Relaxed crystal structures

CeOsB4 (Cmmm), relaxed in r2SCAN:
{"group": "Cmmm", "cell": {"a": 7.394, "b": 9.483, "c": 3.614}, "sites": [["Ce", "4i", 0, 0.2001, 0], ["Os", "4g", 0.3122, 0, 0], ["B", "4h", 0.125, 0, 0.5], ["B", "4j", 0, 0.4096, 0.5], ["B", "8q", 0.22, 0.3428, 0.5]]}

CeRe2B6 (Immm), relaxed in r2SCAN:
{"group": "Immm", "cell": {"a": 6.761, "b": 8.627, "c": 3.132}, "sites": [["Ce", "2a", 0, 0, 0], ["Re", "4h", 0, 0.3397, 0.5], ["B", "4f", 0.1565, 0.5, 0], ["B", "8n", 0.2437, 0.3094, 0]]}

CeOs4B4 (P42/nmc), relaxed in r2SCAN:
{"group": "P4_2/nmc", "origin": 1, "cell": {"a": 5.419, "c": 7.357}, "sites": [["Ce", "2b", 0, 0, 0.5], ["Os", "8g", 0, 0.2437, 0.1377], ["B", "8g", 0, 0.3259, 0.8452]]}

CeRe4B4 (P42/n), relaxed in r2SCAN:
{"group": "P4_2/n", "origin": 1, "cell": {"a": 7.425, "c": 4.234}, "sites": [["Ce", "2a", 0, 0, 0], ["Re", "8g", 0.1271, 0.369, 0.3687], ["B", "8g", 0.19, 0.3288, 0.8707]]}

CeRe4B4 (P42/nmc), relaxed in r2SCAN:
{"group": "P4_2/nmc", "origin": 1, "cell": {"a": 5.374, "c": 7.625}, "sites": [["Ce", "2b", 0, 0, 0.5], ["Re", "8g", 0, 0.2474, 0.1405], ["B", "8g", 0, 0.3304, 0.8559]]}

CeOs5B4 (P2/m), relaxed in r2SCAN:
{"group": "P2/m", "cell": {"a": 5.641, "b": 2.986, "c": 7.535, "beta": 103.22}, "sites": [["Ce", "1a", 0, 0, 0], ["Os", "1e", 0.5, 0.5, 0], ["Os", "2n", 0.334, 0.5, 0.3287], ["Os", "2n", 0.82, 0.5, 0.3472], ["B", "2m", 0.5405, 0, 0.2131], ["B", "2m", 0.117, 0, 0.4222]]}

CeRe5B4 (P2/m), relaxed in r2SCAN:
{"group": "P2/m", "cell": {"a": 5.762, "b": 2.989, "c": 7.612, "beta": 101.22}, "sites": [["Ce", "1a", 0, 0, 0], ["Re", "1e", 0.5, 0.5, 0], ["Re", "2n", 0.3619, 0.5, 0.3564], ["Re", "2n", 0.8249, 0.5, 0.3457], ["B", "2m", 0.5488, 0, 0.2109], ["B", "2m", 0.1103, 0, 0.4222]]}

CeOs5B3 (Pm), relaxed in r2SCAN:
{"group": "Pm", "cell": {"a": 5.508, "b": 2.954, "c": 7.443, "beta": 101.26}, "sites": [["Ce", "1a", 0, 0, 0], ["Os", "1b", 0.4975, 0.5, -0.0084], ["Os", "1b", 0.3524, 0.5, 0.3389], ["Os", "1b", 0.8276, 0.5, 0.3451], ["Os", "1b", 0.6771, 0.5, 0.6529], ["Os", "1b", 0.1741, 0.5, 0.6528], ["B", "1a", 0.5596, 0, 0.2029], ["B", "1a", 0.4622, 0, 0.7641], ["B", "1a", 0.1171, 0, 0.4281]]}

Os (P6/mmm), no spin, relaxed in r2SCAN:
{"group": "P6/mmm", "cell": {"a": 2.65, "c": 2.548}, "sites": [["Os", "1a", 0, 0, 0]]}

CeW2B6 (Immm), relaxed in r2SCAN:
{"group": "Immm", "cell": {"a": 6.952, "b": 8.588, "c": 3.152}, "sites": [["Ce", "2a", 0, 0, 0], ["W", "4h", 0, 0.345, 0.5], ["B", "4f", 0.164, 0.5, 0], ["B", "8n", 0.2397, 0.3061, 0]]}
